Relaxed point defects in AsNO2F6 (C2/m)

Each is one defect in a periodic cell, named by the atoms that it adds and removes. Nearby atoms may have rearranged, and its site needn't be the most stable one. Unless it was free, the lattice is the bulk crystal's, which may come from another functional.

Se in place of one As atom (As7F48N8O16Se, charge +1), loosely relaxed in HSE06:
80
Lattice="5.6458 -7.0617 5.2321 5.6458 7.0617 5.2321 -1.5793 0 10.5568" pbc="T T T"
O 1.901 -0.001 3
F 2.664 -2.394 4
F 2.665 2.393 3.999
F 3.928 0.002 4.985
As 2.492 -3.575 5.259
As 2.488 3.574 5.256
F 4.216 -3.605 5.489
F 0.932 0.001 5.466
F 4.214 3.604 5.489
F 5.555 -5.877 6.427
F 5.556 5.873 6.425
F 2.351 -2.326 6.456
F 5.475 -1.219 6.453
F 5.477 1.219 6.454
F 2.351 2.326 6.455
O 3.197 0.001 7.514
O 6.288 -3.481 7.599
O 6.288 3.484 7.598
N 2.119 0 7.825
N 8.317 -0.001 7.788
N 5.215 -3.47 7.933
N 5.215 3.471 7.932
O 1.04 -0.002 8.134
O 7.255 -0.002 8.148
O 4.141 -3.473 8.258
O 4.141 3.473 8.258
F 4.995 -5.842 9.267
F 1.733 -2.291 9.28
F 8.295 -2.227 9.296
F 5.028 -1.214 9.283
F 5.031 1.22 9.285
F 8.292 2.227 9.296
F 1.733 2.292 9.278
F 4.996 5.844 9.268
F 6.417 -3.494 10.267
F 3.14 0.005 10.258
F 9.608 -0.002 10.326
F 6.419 3.495 10.267
As 4.857 -7.059 10.504
As 4.86 0.002 10.51
F 0.104 -0.001 10.679
F 3.293 -3.492 10.756
F 6.577 0.002 10.76
F 3.292 3.491 10.754
F 4.719 -5.843 11.743
F 7.98 -2.294 11.744
F 1.417 -2.225 11.725
F 4.681 -1.215 11.734
F 4.684 1.22 11.735
F 1.419 2.223 11.723
F 7.978 2.293 11.745
F 4.719 5.843 11.74
O 5.569 -3.471 12.764
O 5.571 3.476 12.764
O 2.46 0.001 12.869
O 8.675 0.001 12.875
N 4.495 -3.469 13.089
N 4.497 3.47 13.089
N 1.397 0 13.226
N 7.597 0 13.189
O 3.421 -3.481 13.423
O 3.423 3.478 13.423
O 6.521 -0.002 13.504
F 4.156 -5.875 14.579
F 7.362 -2.328 14.566
F 4.237 -1.219 14.562
F 4.239 1.219 14.564
F 7.36 2.328 14.565
F 4.157 5.877 14.581
F 5.495 -3.607 15.532
F 8.781 0 15.545
F 5.497 3.607 15.533
As 7.219 -3.575 15.765
As 4.069 -0.001 15.786
As 7.222 3.574 15.764
F 5.789 -0.001 16.031
F 7.048 -2.396 17.024
F 7.045 2.395 17.023
O 7.811 0 18.011
Se 9.71 0.002 21.014

Se in place of one As atom (As7F48N8O16Se, atomic moments summing to 0.9 μB), loosely relaxed in HSE06:
80
Lattice="5.6458 -7.0617 5.2321 5.6458 7.0617 5.2321 -1.5793 0 10.5568" pbc="T T T"
N 2.798 0 2.644
O 1.756 0.007 3.061
F 2.585 -2.363 3.988
F 2.587 2.361 4.011
F 3.876 0.001 4.941
Se 5.634 -7.05 5.349
F 4.155 -3.585 5.431
As -0.786 0.007 5.394
F 4.172 3.562 5.458
F 0.939 0.003 5.618
F 2.28 -2.372 6.447
F 5.445 -1.228 6.37
F 5.46 1.206 6.377
F 2.284 2.37 6.472
F 5.476 5.797 6.647
F 5.495 -5.775 6.653
O 6.357 -3.408 7.534
O 3.049 -0.003 7.488
O 6.346 3.423 7.497
N 5.283 -3.512 7.846
N 5.281 3.52 7.842
N 2.008 -0.001 7.91
N 8.441 -0.001 7.852
O 7.339 -0.014 8.068
O 4.21 -3.607 8.162
O 4.218 3.607 8.191
O 0.967 0.001 8.33
F 8.265 -2.264 9.239
F 4.935 -1.223 9.187
F 4.942 1.216 9.195
F 8.235 2.264 9.208
F 1.803 -2.375 9.254
F 1.8 2.367 9.283
F 5.021 -5.831 9.409
F 5.012 5.85 9.405
F 6.375 -3.458 10.25
F 3.077 -0.001 10.217
F 6.359 3.473 10.22
As 4.802 -0.007 10.424
F 9.486 0.024 10.355
As 8.08 3.477 10.447
As 8.096 -3.479 10.472
F 6.522 -0.014 10.626
F 3.369 -3.596 10.704
F 3.383 3.569 10.731
F 0.211 -0.002 10.891
F 4.647 -1.23 11.647
F 1.494 -2.378 11.712
F 7.956 -2.252 11.696
F 4.657 1.207 11.657
F 7.925 2.249 11.667
F 1.496 2.372 11.743
F 4.721 -5.837 11.865
F 4.712 5.852 11.863
O 5.546 -3.453 12.8
O 2.261 -0.007 12.783
O 5.541 3.459 12.766
O 8.759 0.013 12.943
N 4.469 -3.512 13.109
N 7.655 -0.002 13.145
N 4.473 3.513 13.107
O 6.55 -0.018 13.344
O 3.391 -3.569 13.42
O 3.405 3.568 13.45
F 7.475 -2.258 14.514
F 4.152 -1.225 14.467
F 4.164 1.212 14.472
F 7.449 2.248 14.483
F 4.223 -5.789 14.626
F 4.204 5.816 14.624
F 5.586 -3.456 15.522
F 5.573 3.468 15.488
As 7.307 -3.476 15.745
As 4.022 -0.008 15.702
F 8.785 0.014 15.654
As 7.295 3.468 15.715
F 5.742 -0.019 15.904
F 7.136 2.245 16.94
F 7.167 -2.251 16.971
O 7.962 0.013 18.19

Se in place of one As atom (As7F48N8O16Se, charge -1), loosely relaxed in HSE06:
80
Lattice="5.6458 -7.0617 5.2321 5.6458 7.0617 5.2321 -1.5793 0 10.5568" pbc="T T T"
N 2.647 0 2.663
O 1.596 0.004 3.059
F 2.57 -2.327 3.906
F 2.565 2.318 3.932
F 3.85 0.009 4.91
As 5.57 0.001 5.164
As 2.468 3.556 5.153
F 4.186 -3.537 5.272
F 4.192 3.514 5.297
As -0.828 0 5.557
F 0.896 0.002 5.794
F 2.322 -2.349 6.362
F 5.387 -1.216 6.371
F 5.401 1.214 6.381
F 2.324 2.349 6.392
F 5.428 -5.311 7.021
F 5.4 5.387 6.966
O 6.424 3.385 7.444
O 6.431 -3.34 7.484
N 5.38 -3.804 7.632
O 3.115 -0.006 7.552
N 5.372 3.817 7.624
N 8.239 -0.014 7.894
N 2.08 -0.007 7.986
O 4.321 -3.607 8.054
O 4.322 3.649 8.065
O 7.155 -0.023 8.181
O 1.043 -0.008 8.417
F 8.285 -2.295 9.146
F 8.263 2.285 9.123
F 1.901 -2.384 9.174
F 1.885 2.378 9.18
F 4.909 -1.214 9.317
F 4.908 1.227 9.318
F 4.985 -5.838 9.598
F 4.99 5.835 9.599
F 6.397 -3.465 10.218
F 9.401 -0.012 10.225
F 6.391 3.471 10.189
F 3.032 0.004 10.311
As 1.719 -3.581 10.422
As 8.109 3.499 10.363
As 1.707 3.573 10.43
As 4.758 0.004 10.527
Se 11.16 -0.004 10.643
F 3.431 -3.611 10.671
F 3.421 3.599 10.671
F 6.476 0.004 10.777
F 0.101 -0.021 10.851
F 1.571 -2.34 11.621
F 8.016 -2.264 11.599
F 1.56 2.33 11.628
F 8.001 2.26 11.578
F 4.586 -1.209 11.765
F 4.585 1.213 11.769
F 4.654 -5.858 12.046
F 4.657 5.858 12.049
O 5.619 -3.437 12.703
O 5.62 3.438 12.693
O 2.117 -0.003 12.823
N 4.546 -3.481 13.029
O 8.799 0.013 12.966
N 4.548 3.479 13.025
N 7.7 0.003 13.197
O 3.475 -3.531 13.363
O 6.602 -0.007 13.426
O 3.479 3.527 13.365
F 7.49 -2.247 14.45
F 7.499 2.237 14.443
F 4.168 -1.21 14.486
F 4.177 1.218 14.494
F 4.126 -5.861 14.755
F 4.116 5.826 14.79
F 5.635 -3.521 15.397
F 5.647 3.519 15.386
F 8.747 -0.006 15.78
F 5.714 -0.006 15.97
F 7.168 -2.284 16.893
F 7.169 2.277 16.884
O 7.74 -0.004 18.148

Te in place of one As atom (As7F48N8O16Te, charge -1), loosely relaxed in r2SCAN+rVV10:
80
Lattice="5.6458 -7.0617 5.2321 5.6458 7.0617 5.2321 -1.5793 0 10.5568" pbc="T T T"
N 2.75 -0.016 2.583
O 1.677 -0.127 2.931
F 2.412 2.254 3.904
F 2.581 -2.234 4.134
F 3.881 0.013 4.952
F 4.091 3.445 5.249
Te 5.58 6.891 5.3
As 2.474 -3.455 5.369
F 4.213 -3.409 5.544
F 0.913 -0.02 5.518
F 5.456 -1.186 6.445
F 5.427 1.245 6.389
F 2.196 2.292 6.375
F 5.412 -5.67 6.515
F 2.358 -2.227 6.62
F 5.497 5.002 7.013
O 6.347 -3.432 7.459
O 3.171 0.157 7.59
N 5.284 -3.493 7.842
O 6.436 3.083 7.815
N 5.375 3.574 7.774
N 2.084 0.074 7.902
N 8.445 0.058 7.887
O 4.26 3.387 8.081
O 4.225 -3.529 8.245
O 0.999 -0.01 8.217
O 7.35 0.134 8.185
F 8.147 -2.357 9.103
F 1.767 2.347 9.194
F 5.025 -5.802 9.294
F 5.068 1.237 9.334
F 4.93 5.882 9.303
F 1.806 -2.236 9.403
F 4.995 -1.201 9.352
F 8.303 2.372 9.4
F 9.315 0.023 9.988
F 6.273 -3.501 10.203
F 3.137 0.084 10.328
As 8.012 -3.56 10.37
As 4.827 -7.024 10.525
F 6.394 3.592 10.464
As 1.655 -3.495 10.601
As 4.865 0.048 10.567
F 3.356 3.573 10.651
F 3.395 -3.502 10.79
F 0.304 0.039 10.762
F 6.592 0 10.82
F 7.936 -2.312 11.577
F 1.486 2.349 11.671
F 4.621 5.876 11.74
F 4.716 -5.799 11.764
F 4.661 -1.157 11.816
F 4.725 1.292 11.791
F 1.545 -2.304 11.873
F 8.03 2.379 11.851
O 5.518 -3.458 12.763
O 8.768 -0.084 12.772
O 2.247 0.095 12.809
O 5.536 3.682 12.917
N 4.454 -3.531 13.146
N 7.7 0.014 13.135
N 4.431 3.577 13.14
O 3.326 3.423 13.342
O 3.39 -3.601 13.53
O 6.633 0.112 13.502
F 4.275 5.732 14.285
F 7.403 -2.254 14.438
F 4.223 -5.892 14.539
F 4.188 -1.227 14.531
F 4.202 1.222 14.493
F 7.433 2.382 14.558
F 5.544 -3.506 15.463
F 8.74 0.116 15.522
F 5.576 3.576 15.64
As 7.282 -3.492 15.663
As 4.032 0.017 15.746
F 5.761 0.017 15.979
F 7.121 -2.272 16.902
F 7.192 2.302 17.025
O 7.899 -0.022 17.979

Te in place of one As atom (As7F48N8O16Te, atomic moments summing to 0.9 μB), loosely relaxed in r2SCAN+rVV10:
80
Lattice="5.6458 -7.0617 5.2321 5.6458 7.0617 5.2321 -1.5793 0 10.5568" pbc="T T T"
O 1.809 -0.125 3.005
F 2.495 2.313 3.855
F 2.634 -2.302 4.18
F 3.908 0.106 4.986
As 5.634 0.08 5.224
Te 5.637 6.956 5.243
F 4.135 3.522 5.257
As 2.471 -3.527 5.404
F 0.942 -0.089 5.498
F 4.207 -3.578 5.589
F 2.26 2.312 6.333
F 5.456 -1.156 6.441
F 5.488 1.295 6.464
F 5.489 -5.823 6.645
F 2.392 -2.304 6.654
F 5.43 5.588 6.655
O 6.322 -3.444 7.44
O 3.144 0.126 7.539
N 8.393 0.004 7.835
O 6.41 3.41 7.772
N 5.274 -3.491 7.871
N 2.067 0.013 7.87
N 5.285 3.54 7.872
O 4.16 3.558 8.03
O 0.99 -0.099 8.202
O 7.315 0.097 8.171
O 4.228 -3.524 8.306
F 8.176 -2.308 9.085
F 1.692 2.336 9.11
F 5.017 -5.88 9.309
F 4.981 -1.124 9.261
F 5.039 1.327 9.278
F 4.962 5.799 9.295
F 1.837 -2.299 9.449
F 8.215 2.304 9.409
F 6.313 -3.502 10.15
F 9.348 -0.053 10.227
As 8.048 -3.527 10.339
F 3.111 0.141 10.262
As 4.834 0.098 10.499
F 3.324 3.525 10.544
F 6.387 3.585 10.477
As 4.853 7.018 10.537
As 1.671 -3.527 10.673
F 6.56 0.061 10.743
F 3.407 -3.588 10.838
F 0.336 -0.116 10.827
F 7.937 -2.292 11.559
F 1.435 2.315 11.583
F 4.645 -1.126 11.727
F 4.701 1.321 11.741
F 4.755 -5.888 11.781
F 4.684 5.789 11.761
F 1.602 -2.308 11.926
F 7.967 2.314 11.881
O 5.494 -3.461 12.691
O 2.36 0.139 12.837
O 8.714 -0.082 12.868
O 5.539 3.572 12.983
N 4.447 -3.48 13.124
N 4.415 3.522 13.13
N 1.295 0.007 13.197
N 7.625 0.017 13.165
O 3.292 3.401 13.242
O 6.537 0.116 13.462
O 3.399 -3.49 13.555
F 4.246 -5.813 14.445
F 7.373 -2.268 14.372
F 4.209 5.608 14.387
F 4.198 -1.135 14.537
F 4.246 1.309 14.558
F 7.395 2.321 14.656
F 5.505 -3.487 15.418
As 7.243 -3.513 15.595
F 8.765 0.003 15.572
F 5.586 3.602 15.742
F 5.783 0.045 16.014
F 7.123 -2.305 16.846
F 7.163 2.301 17.133
O 7.89 -0.09 18.048

Te in place of one As atom (As7F48N8O16Te, charge +1), loosely relaxed in HSE06:
80
Lattice="5.6458 -7.0617 5.2321 5.6458 7.0617 5.2321 -1.5793 0 10.5568" pbc="T T T"
O 1.911 -0.109 3.033
F 2.589 2.399 3.859
F 2.711 -2.399 4.129
F 3.91 0.082 4.974
As 5.626 0.056 5.232
F 4.19 3.601 5.302
Te 5.626 6.983 5.261
As 2.526 -3.581 5.38
F 0.931 -0.074 5.48
F 4.253 -3.656 5.58
F 2.327 2.347 6.32
F 5.431 -1.166 6.445
F 5.458 1.272 6.46
F 5.58 -5.879 6.575
F 2.444 -2.334 6.587
F 5.522 5.7 6.555
O 6.294 -3.443 7.491
O 3.179 0.111 7.51
N 2.107 0.01 7.823
N 8.285 0.013 7.802
O 6.34 3.382 7.783
N 5.256 -3.443 7.922
N 5.229 3.446 7.937
O 1.033 -0.091 8.136
O 4.118 3.529 8.076
O 7.227 0.101 8.164
O 4.217 -3.453 8.345
F 8.246 -2.222 9.142
F 1.677 2.317 9.111
F 5.004 -5.879 9.301
F 4.992 -1.113 9.278
F 5.04 1.324 9.293
F 4.959 5.806 9.295
F 1.783 -2.277 9.408
F 8.282 2.223 9.414
F 6.385 -3.458 10.161
F 3.119 0.136 10.246
As 8.107 -3.474 10.352
F 9.458 -0.048 10.36
F 6.452 3.532 10.427
As 4.834 0.098 10.508
As 4.853 7.026 10.532
As 1.611 -3.485 10.641
F 3.273 3.488 10.574
F 0.222 -0.118 10.713
F 3.333 -3.549 10.825
F 6.548 0.063 10.772
F 7.985 -2.27 11.597
F 1.39 2.234 11.562
F 4.625 -1.117 11.726
F 4.681 1.319 11.736
F 4.757 -5.883 11.776
F 4.7 5.802 11.762
F 1.533 -2.241 11.864
F 8.012 2.286 11.87
O 5.516 -3.405 12.646
O 8.644 -0.091 12.939
O 2.442 0.142 12.863
O 5.6 3.543 12.909
N 4.476 -3.443 13.066
N 4.491 3.461 13.066
N 1.393 0.018 13.241
N 7.561 0.007 13.22
O 3.382 3.395 13.237
O 3.437 -3.489 13.494
O 6.48 0.105 13.502
F 7.332 -2.301 14.422
F 4.164 -5.863 14.519
F 4.118 5.723 14.494
F 4.207 -1.151 14.554
F 4.248 1.286 14.581
F 7.33 2.343 14.661
F 5.473 -3.569 15.406
As 7.201 -3.56 15.616
F 8.775 -0.001 15.589
F 5.529 3.668 15.693
F 5.763 0.031 16.048
F 7.056 -2.388 16.881
F 7.078 2.383 17.122
O 7.774 -0.075 18.02

Te in place of one As atom (As7F48N8O16Te, atomic moments summing to 0.9 μB), relaxed in HSE06:
80
Lattice="5.6458 -7.0617 5.2321 5.6458 7.0617 5.2321 -1.5793 0 10.5568" pbc="T T T"
O 1.805 -0.127 2.996
F 2.492 2.313 3.862
F 2.635 -2.306 4.191
F 3.918 0.117 4.98
F 4.121 3.513 5.267
Te 5.633 6.965 5.251
As 2.467 -3.525 5.413
F 0.934 -0.1 5.511
F 4.196 -3.572 5.594
F 2.249 2.321 6.326
F 5.448 -1.14 6.438
F 5.485 1.296 6.457
F 5.501 -5.819 6.631
F 5.444 5.617 6.641
F 2.382 -2.305 6.653
O 6.304 -3.445 7.44
O 3.123 0.127 7.539
N 8.412 0.006 7.839
O 6.387 3.426 7.77
N 5.27 -3.495 7.874
N 2.057 0.012 7.872
N 5.273 3.507 7.888
O 4.159 3.56 8.019
O 0.992 -0.104 8.205
O 7.345 0.1 8.176
O 4.235 -3.537 8.31
F 8.18 -2.311 9.089
F 1.698 2.341 9.119
F 5.03 -5.896 9.312
F 4.986 -1.118 9.267
F 5.042 1.321 9.283
F 4.97 5.79 9.301
F 8.217 2.321 9.413
F 1.84 -2.301 9.457
F 6.315 -3.497 10.15
F 9.364 -0.039 10.227
As 8.043 -3.525 10.331
F 3.126 0.138 10.253
As 4.842 0.095 10.502
F 3.316 3.521 10.546
F 6.391 3.583 10.469
As 4.854 7.009 10.532
As 1.667 -3.527 10.67
F 6.556 0.06 10.749
F 0.324 -0.105 10.822
F 3.395 -3.588 10.85
F 7.933 -2.302 11.556
F 1.432 2.321 11.582
F 4.64 -1.124 11.721
F 4.694 1.316 11.735
F 4.673 5.784 11.749
F 4.744 -5.903 11.77
F 1.593 -2.318 11.924
F 7.962 2.316 11.877
O 5.484 -3.475 12.691
O 2.335 0.139 12.831
O 8.717 -0.085 12.86
O 5.542 3.576 12.994
N 4.449 -3.486 13.125
N 4.429 3.504 13.122
N 1.28 0.006 13.191
N 7.64 0.014 13.159
O 3.316 3.415 13.242
O 6.562 0.113 13.457
O 3.414 -3.493 13.56
F 4.246 -5.809 14.446
F 7.382 -2.282 14.375
F 4.205 5.631 14.403
F 4.201 -1.123 14.54
F 4.252 1.312 14.565
F 7.399 2.322 14.666
F 5.512 -3.484 15.41
As 7.24 -3.513 15.602
F 8.775 -0.008 15.554
F 5.59 3.597 15.74
As 4.057 0.084 15.778
F 5.776 0.053 16.021
F 7.123 -2.303 16.837
F 7.158 2.309 17.131
O 7.898 -0.089 18.055

Te in place of one As atom (As7F48N8O16Te, charge -1), loosely relaxed in HSE06:
80
Lattice="5.6458 -7.0617 5.2321 5.6458 7.0617 5.2321 -1.5793 0 10.5568" pbc="T T T"
N 2.752 -0.005 2.578
O 1.688 -0.117 2.921
F 2.426 2.278 3.883
F 2.563 -2.253 4.143
F 3.879 -0.002 4.935
F 4.088 3.483 5.228
Te 5.594 6.88 5.307
As 2.47 -3.466 5.378
F 0.896 -0.02 5.528
F 4.201 -3.406 5.556
F 2.208 2.3 6.339
F 5.451 -1.17 6.446
F 5.401 1.25 6.364
F 5.411 -5.708 6.53
F 2.341 -2.237 6.617
F 5.507 4.915 7.061
O 6.326 -3.444 7.44
O 3.166 0.166 7.6
N 5.277 -3.502 7.833
N 8.403 0.071 7.844
O 6.422 3.059 7.821
N 5.376 3.575 7.759
N 2.089 0.083 7.906
O 4.265 3.376 8.062
O 4.232 -3.541 8.242
O 1.013 -0.001 8.212
O 7.341 0.152 8.199
F 8.131 -2.339 9.094
F 1.78 2.358 9.201
F 5.028 -5.791 9.315
F 5.074 1.211 9.348
F 4.929 5.905 9.295
F 1.814 -2.231 9.409
F 4.988 -1.216 9.367
F 8.315 2.364 9.419
F 9.352 0.01 10.05
F 6.282 -3.504 10.188
As 8.014 -3.546 10.349
F 3.141 0.078 10.338
As 4.82 -7.019 10.525
F 6.398 3.563 10.473
As 1.663 -3.484 10.601
As 4.862 0.032 10.574
F 3.361 3.592 10.648
F 3.393 -3.492 10.8
F 6.582 -0.026 10.831
F 0.317 0.058 10.759
F 7.93 -2.316 11.564
F 1.493 2.379 11.67
F 4.605 5.877 11.723
F 4.703 -5.812 11.773
F 4.655 -1.164 11.823
F 4.731 1.273 11.793
F 1.539 -2.302 11.87
F 8.034 2.376 11.859
O 5.511 -3.477 12.759
O 8.755 -0.086 12.77
O 2.239 0.106 12.81
O 5.538 3.666 12.914
N 4.46 -3.538 13.149
N 7.7 0.014 13.137
N 4.441 3.569 13.13
O 3.345 3.442 13.335
O 3.408 -3.599 13.537
O 6.645 0.117 13.505
F 4.268 5.748 14.28
F 7.415 -2.257 14.425
F 4.199 -1.23 14.544
F 4.197 1.209 14.485
F 4.221 -5.9 14.566
F 7.446 2.396 14.566
F 5.566 -3.495 15.448
F 8.741 0.127 15.517
F 5.59 3.584 15.632
As 7.296 -3.479 15.658
As 4.02 0.018 15.742
F 5.743 0.034 15.988
F 7.124 -2.249 16.876
F 7.196 2.316 17.019
O 7.871 -0.012 18.005

Mo in place of one As atom (As7F48MoN8O16, charge +1), loosely relaxed in r2SCAN+rVV10:
80
Lattice="5.6458 -7.0617 5.2321 5.6458 7.0617 5.2321 -1.5793 0 10.5568" pbc="T T T"
O 1.915 0 3.007
F 2.65 -2.372 4.006
F 2.65 2.372 4.006
F 3.918 0.002 4.987
As 2.494 -3.571 5.26
As -0.788 0.002 5.272
As 2.493 3.57 5.259
F 4.229 -3.598 5.47
F 0.944 0 5.46
F 4.23 3.598 5.471
F 5.52 -5.777 6.535
F 2.362 -2.33 6.477
F 5.478 -1.223 6.459
F 5.479 1.224 6.46
F 2.363 2.33 6.477
F 5.521 5.775 6.532
O 3.214 0.001 7.507
O 6.321 -3.445 7.609
O 6.32 3.447 7.61
N 2.128 0 7.822
N 8.296 -0.001 7.785
N 5.235 -3.457 7.936
N 5.234 3.457 7.936
O 1.038 -0.001 8.131
O 7.225 -0.002 8.153
O 4.148 -3.48 8.253
O 4.147 3.479 8.254
F 4.993 -5.838 9.262
F 1.708 -2.273 9.284
F 8.291 -2.237 9.276
F 5.03 -1.221 9.277
F 5.032 1.226 9.279
F 8.288 2.237 9.276
F 1.709 2.273 9.281
F 4.992 5.837 9.264
F 6.411 -3.491 10.289
F 3.132 0.004 10.258
F 9.472 -0.002 10.275
F 6.41 3.491 10.289
As 4.857 0.001 10.51
Mo -1.577 0 10.552
F 3.3 -3.49 10.733
F 0.247 -0.002 10.736
F 3.301 3.49 10.732
F 6.584 0.001 10.76
F 4.722 -5.836 11.747
F 8.003 -2.274 11.738
F 1.421 -2.237 11.745
F 4.682 -1.221 11.741
F 4.685 1.225 11.742
F 1.423 2.236 11.744
F 8 2.275 11.738
F 4.721 5.839 11.746
O 5.561 -3.479 12.768
O 5.563 3.483 12.767
O 2.491 0.001 12.865
O 8.675 0.001 12.879
N 4.474 -3.457 13.085
N 4.476 3.457 13.085
N 1.42 0.001 13.229
N 7.587 0 13.192
O 3.388 -3.445 13.412
O 3.39 3.444 13.411
O 6.501 -0.001 13.511
F 4.196 -5.78 14.477
F 7.349 -2.331 14.543
F 7.347 2.332 14.543
F 4.195 5.778 14.479
F 4.235 -1.223 14.557
F 4.237 1.224 14.558
F 5.481 -3.599 15.55
F 8.771 0 15.549
F 5.48 3.599 15.55
As 7.217 -3.572 15.761
As 4.067 0 15.787
As 7.218 3.572 15.762
F 5.797 0 16.029
F 7.062 -2.373 17.015
F 7.059 2.372 17.015
O 7.8 0 18.005

Mo in place of one As atom (As7F48MoN8O16, charge -1), loosely relaxed in r2SCAN+rVV10:
80
Lattice="5.6458 -7.0617 5.2321 5.6458 7.0617 5.2321 -1.5793 0 10.5568" pbc="T T T"
Mo 0 -0.001 -0.001
O 1.766 -0.005 2.934
F 2.593 -2.281 4.069
F 2.581 2.29 4.061
F 3.924 0.009 5.02
As 2.459 -3.51 5.283
As -0.79 0.001 5.277
As 2.453 3.516 5.279
F 4.192 -3.515 5.489
F 0.938 -0.007 5.486
F 4.187 3.507 5.491
F 5.509 -5.704 6.512
F 2.314 -2.302 6.539
F 5.476 -1.229 6.462
F 5.489 1.231 6.462
F 2.298 2.305 6.53
F 5.483 5.717 6.527
O 3.195 0.012 7.52
O 6.389 -3.455 7.591
O 6.383 3.477 7.595
N 2.111 0.002 7.85
N 5.298 -3.473 7.9
N 5.291 3.481 7.901
O 7.364 0.001 8.115
O 4.207 -3.494 8.212
O 1.024 -0.006 8.175
N 8.536 0.001 8.154
O 4.199 3.48 8.211
F 4.998 -5.839 9.269
F 1.744 -2.315 9.28
F 8.258 -2.33 9.28
F 5.03 -1.223 9.277
F 5.046 1.233 9.288
F 1.745 2.316 9.274
F 8.25 2.34 9.276
F 4.986 5.83 9.278
F 3.138 0.012 10.227
F 6.363 -3.527 10.314
F 9.419 0.013 10.282
F 6.368 3.546 10.32
As 4.857 0.001 10.508
F 3.345 -3.544 10.7
F 0.294 -0.012 10.732
F 3.35 3.53 10.703
F 6.576 -0.01 10.787
F 4.728 -5.829 11.74
F 1.461 -2.341 11.743
F 7.969 -2.313 11.744
F 4.665 -1.231 11.727
F 4.681 1.227 11.737
F 1.457 2.333 11.736
F 7.967 2.314 11.741
F 4.715 5.839 11.748
O 5.51 -3.478 12.807
O 8.688 0.006 12.84
O 5.506 3.494 12.809
N 1.178 0.001 12.857
O 2.35 -0.003 12.902
N 4.419 -3.481 13.119
N 4.414 3.473 13.119
N 7.601 -0.001 13.166
O 3.327 -3.477 13.426
O 3.323 3.453 13.426
O 6.517 -0.012 13.496
F 4.23 -5.72 14.491
F 7.415 -2.302 14.486
F 7.4 2.301 14.482
F 4.204 5.702 14.506
F 4.225 -1.231 14.555
F 4.236 1.229 14.555
F 5.526 -3.507 15.527
F 8.774 0.008 15.53
F 5.52 3.511 15.532
As 7.259 -3.512 15.737
As 7.255 3.508 15.738
As 4.067 0 15.786
F 5.79 -0.008 15.997
F 7.132 -2.288 16.957
F 7.122 2.279 16.953
O 7.949 0.001 18.083

Mo in place of one As atom (As7F48MoN8O16, atomic moments summing to 0.9 μB), loosely relaxed in r2SCAN+rVV10:
80
Lattice="5.6458 -7.0617 5.2321 5.6458 7.0617 5.2321 -1.5793 0 10.5568" pbc="T T T"
O 1.767 -0.003 2.94
F 2.596 -2.288 4.041
F 2.575 2.3 4.029
F 3.915 0.018 4.998
As 2.456 -3.518 5.269
As -0.784 0.001 5.268
As 2.458 3.523 5.266
F 4.189 -3.526 5.468
F 0.95 -0.007 5.465
F 4.191 3.5 5.465
F 5.496 -5.728 6.521
F 2.321 -2.301 6.514
F 5.467 -1.225 6.456
F 5.492 1.224 6.462
F 2.304 2.301 6.503
F 5.462 5.731 6.522
O 3.176 0.01 7.531
O 6.368 -3.438 7.59
O 6.363 3.457 7.592
N 5.28 -3.471 7.904
N 2.091 0.001 7.857
N 5.274 3.476 7.904
N 8.5 0.003 8.003
O 4.191 -3.507 8.215
O 1.005 -0.009 8.179
O 7.363 -0.001 8.156
O 4.184 3.498 8.214
F 5.005 -5.837 9.264
F 1.743 -2.299 9.296
F 8.27 -2.316 9.266
F 5.023 -1.222 9.274
F 5.042 1.229 9.284
F 1.724 2.302 9.286
F 8.245 2.33 9.257
F 4.994 5.839 9.262
F 9.407 0.021 10.21
F 6.372 -3.509 10.302
F 3.132 0.014 10.251
F 6.369 3.545 10.302
As 4.856 0 10.509
F 3.339 -3.532 10.721
F 3.34 3.5 10.717
F 0.291 -0.021 10.799
F 6.577 -0.014 10.771
F 4.732 -5.837 11.739
F 7.99 -2.311 11.735
F 4.664 -1.228 11.736
F 4.683 1.222 11.745
F 7.964 2.309 11.727
F 4.722 5.838 11.736
F 1.466 -2.31 11.766
F 1.447 2.298 11.754
O 5.524 -3.501 12.805
O 2.362 0.002 12.842
O 8.706 0.01 12.834
O 5.523 3.512 12.805
N 4.435 -3.482 13.116
N 1.258 -0.001 13.109
N 4.434 3.477 13.114
N 7.621 0.001 13.158
O 3.346 -3.464 13.428
O 3.345 3.445 13.426
O 6.537 -0.008 13.485
F 4.255 -5.725 14.483
F 7.406 -2.31 14.519
F 4.206 -1.224 14.543
F 4.23 1.224 14.548
F 7.386 2.311 14.513
F 4.223 5.718 14.482
F 8.776 0.007 15.536
F 5.52 -3.515 15.556
F 5.519 3.539 15.557
As 7.253 -3.533 15.755
As 4.063 0 15.783
As 7.252 3.53 15.756
F 5.787 -0.018 16.005
F 7.133 -2.316 16.994
F 7.112 2.306 16.985
O 7.961 0.002 18.068
Mo 9.71 -0.001 21.007
